Relaxed crystal structures

Mg5InAs (P4/mmm), relaxed in r2SCAN+rVV10:
{"group": "P4/mmm", "cell": {"a": 4.511, "c": 7.614}, "sites": [["Mg", "1a", 0, 0, 0], ["In", "1c", 0.5, 0.5, 0], ["Mg", "4i", 0, 0.5, 0.2727], ["As", "1b", 0, 0, 0.5]]}

Li4In11Sb (I4/mmm), relaxed in r2SCAN+rVV10:
{"group": "I4/mmm", "cell": {"a": 8.982, "c": 9.09}, "sites": [["Sb", "2a", 0, 0, 0], ["Li", "8h", 0.2425, 0.2425, 0], ["In", "16n", 0, 0.2514, 0.2573], ["In", "2b", 0, 0, 0.5], ["In", "4c", 0, 0.5, 0]]}

Ca2In13Sb (P4/mmm), relaxed in r2SCAN+rVV10:
{"group": "P4/mmm", "cell": {"a": 4.564, "c": 19.854}, "sites": [["Ca", "1a", 0, 0, 0], ["Sb", "1c", 0.5, 0.5, 0], ["In", "4i", 0, 0.5, 0.1319], ["In", "2g", 0, 0, 0.2581], ["In", "2h", 0.5, 0.5, 0.2561], ["In", "4i", 0, 0.5, 0.3782], ["Ca", "1b", 0, 0, 0.5], ["In", "1d", 0.5, 0.5, 0.5]]}

Li5In10As (P4/mmm), relaxed in r2SCAN+rVV10:
{"group": "P4/mmm", "cell": {"a": 4.357, "c": 18.208}, "sites": [["As", "1a", 0, 0, 0], ["Li", "1c", 0.5, 0.5, 0], ["Li", "4i", 0, 0.5, 0.0911], ["In", "2g", 0, 0, 0.2112], ["In", "2h", 0.5, 0.5, 0.2026], ["In", "4i", 0, 0.5, 0.3476], ["In", "1b", 0, 0, 0.5], ["In", "1d", 0.5, 0.5, 0.5]]}

Ca2InSb13 (Fm-3m), relaxed in r2SCAN+rVV10:
{"group": "Fm-3m", "cell": {"a": 12.375}, "sites": [["Ca", "8c", 0.25, 0.25, 0.25], ["In", "4a", 0, 0, 0], ["Sb", "4b", 0.5, 0.5, 0.5], ["Sb", "24e", 0.2491, 0, 0], ["Sb", "24d", 0, 0.25, 0.25]]}

In2SbTe (R-3m), relaxed in r2SCAN+rVV10:
{"group": "R-3m", "cell": {"a": 4.324, "c": 21.142}, "sites": [["Sb", "3a", 0, 0, 0], ["Te", "3b", 0, 0, 0.5], ["In", "6c", 0, 0, 0.2552]]}

LaSb9As (P4/nmm), relaxed in r2SCAN+rVV10:
{"group": "P4/nmm", "origin": 2, "cell": {"a": 4.348, "c": 33.27}, "sites": [["Sb", "2a", 0.75, 0.25, 0], ["Sb", "4f", 0.75, 0.25, 0.0924], ["Sb", "4f", 0.75, 0.25, 0.1841], ["Sb", "4f", 0.75, 0.25, 0.278], ["Sb", "4f", 0.75, 0.25, 0.3676], ["La", "2c", 0.25, 0.25, 0.4519], ["As", "2c", 0.25, 0.25, 0.542]]}

LaSb9As (P4/nmm), relaxed in PBEsol:
{"group": "P4/nmm", "origin": 2, "cell": {"a": 4.327, "c": 32.984}, "sites": [["Sb", "2a", 0.75, 0.25, 0], ["Sb", "4f", 0.75, 0.25, 0.0931], ["Sb", "4f", 0.75, 0.25, 0.1854], ["Sb", "4f", 0.75, 0.25, 0.28], ["Sb", "4f", 0.75, 0.25, 0.3709], ["La", "2c", 0.25, 0.25, 0.4524], ["As", "2c", 0.25, 0.25, 0.5426]]}

La5Sb38As5 (P4/mmm), no spin, relaxed in r2SCAN+rVV10:
{"group": "P4/mmm", "cell": {"a": 4.363, "c": 73.876}, "sites": [["La", "1a", 0, 0, 0], ["As", "1c", 0.5, 0.5, 0], ["As", "2g", 0, 0, 0.0419], ["La", "2h", 0.5, 0.5, 0.0409], ["La", "2g", 0, 0, 0.0821], ["As", "2h", 0.5, 0.5, 0.0833], ["Sb", "2g", 0, 0, 0.1261], ["Sb", "2g", 0, 0, 0.1649], ["Sb", "2g", 0, 0, 0.2087], ["Sb", "2g", 0, 0, 0.2477], ["Sb", "2g", 0, 0, 0.2924], ["Sb", "2g", 0, 0, 0.3318], ["Sb", "2g", 0, 0, 0.3758], ["Sb", "2g", 0, 0, 0.4159], ["Sb", "2g", 0, 0, 0.4587], ["Sb", "1b", 0, 0, 0.5], ["Sb", "2h", 0.5, 0.5, 0.1199], ["Sb", "2h", 0.5, 0.5, 0.1665], ["Sb", "2h", 0.5, 0.5, 0.2054], ["Sb", "2h", 0.5, 0.5, 0.2505], ["Sb", "2h", 0.5, 0.5, 0.2896], ["Sb", "2h", 0.5, 0.5, 0.3342], ["Sb", "2h", 0.5, 0.5, 0.3738], ["Sb", "2h", 0.5, 0.5, 0.4173], ["Sb", "2h", 0.5, 0.5, 0.4579], ["Sb", "1d", 0.5, 0.5, 0.5]]}

LaIn14As (P4/mmm), relaxed in r2SCAN+rVV10:
{"group": "P4/mmm", "cell": {"a": 4.428, "c": 63.47}, "sites": [["La", "1a", 0, 0, 0], ["As", "1c", 0.5, 0.5, 0], ["As", "2g", 0, 0, 0.0476], ["La", "2h", 0.5, 0.5, 0.0476], ["In", "4i", 0, 0.5, 0.092], ["In", "2g", 0, 0, 0.1306], ["In", "2h", 0.5, 0.5, 0.1334], ["In", "4i", 0, 0.5, 0.1727], ["In", "2g", 0, 0, 0.2125], ["In", "2h", 0.5, 0.5, 0.2142], ["In", "4i", 0, 0.5, 0.2543], ["In", "2g", 0, 0, 0.2948], ["In", "2h", 0.5, 0.5, 0.296], ["In", "4i", 0, 0.5, 0.3365], ["In", "2g", 0, 0, 0.3769], ["In", "2h", 0.5, 0.5, 0.3774], ["In", "4i", 0, 0.5, 0.4181], ["In", "2g", 0, 0, 0.459], ["In", "2h", 0.5, 0.5, 0.4591], ["In", "2e", 0, 0.5, 0.5]]}

LaIn14As (P4/mmm), relaxed in r2SCAN+rVV10:
{"group": "P4/mmm", "cell": {"a": 4.407, "c": 64.737}, "sites": [["La", "1a", 0, 0, 0], ["As", "1c", 0.5, 0.5, 0], ["As", "2g", 0, 0, 0.0463], ["La", "2h", 0.5, 0.5, 0.0472], ["In", "2g", 0, 0, 0.0889], ["In", "2h", 0.5, 0.5, 0.1006], ["In", "4i", 0, 0.5, 0.1363], ["In", "2g", 0, 0, 0.1744], ["In", "2h", 0.5, 0.5, 0.1777], ["In", "4i", 0, 0.5, 0.2164], ["In", "2g", 0, 0, 0.256], ["In", "2h", 0.5, 0.5, 0.258], ["In", "4i", 0, 0.5, 0.2977], ["In", "2g", 0, 0, 0.338], ["In", "2h", 0.5, 0.5, 0.3383], ["In", "4i", 0, 0.5, 0.3786], ["In", "2g", 0, 0, 0.4191], ["In", "2h", 0.5, 0.5, 0.419], ["In", "4i", 0, 0.5, 0.4596], ["In", "1b", 0, 0, 0.5], ["In", "1d", 0.5, 0.5, 0.5]]}

LaIn14As (P4/mmm), relaxed in r2SCAN+rVV10:
{"group": "P4/mmm", "cell": {"a": 4.415, "c": 107.354}, "sites": [["As", "1a", 0, 0, 0], ["La", "1c", 0.5, 0.5, 0], ["La", "2g", 0, 0, 0.0284], ["As", "2h", 0.5, 0.5, 0.0288], ["As", "2g", 0, 0, 0.0565], ["La", "2h", 0.5, 0.5, 0.057], ["In", "2g", 0, 0, 0.0822], ["In", "2h", 0.5, 0.5, 0.0893], ["In", "4i", 0, 0.5, 0.1108], ["In", "2g", 0, 0, 0.1337], ["In", "2h", 0.5, 0.5, 0.1357], ["In", "4i", 0, 0.5, 0.159], ["In", "2g", 0, 0, 0.1829], ["In", "2h", 0.5, 0.5, 0.184], ["In", "4i", 0, 0.5, 0.2079], ["In", "2g", 0, 0, 0.2321], ["In", "2h", 0.5, 0.5, 0.2323], ["In", "4i", 0, 0.5, 0.2565], ["In", "2g", 0, 0, 0.2809], ["In", "2h", 0.5, 0.5, 0.2808], ["In", "4i", 0, 0.5, 0.3053], ["In", "2g", 0, 0, 0.3296], ["In", "2h", 0.5, 0.5, 0.3296], ["In", "4i", 0, 0.5, 0.3539], ["In", "2g", 0, 0, 0.3783], ["In", "2h", 0.5, 0.5, 0.3783], ["In", "4i", 0, 0.5, 0.4026], ["In", "2g", 0, 0, 0.4269], ["In", "2h", 0.5, 0.5, 0.427], ["In", "4i", 0, 0.5, 0.4513], ["In", "2g", 0, 0, 0.4757], ["In", "2h", 0.5, 0.5, 0.4757], ["In", "2e", 0, 0.5, 0.5]]}
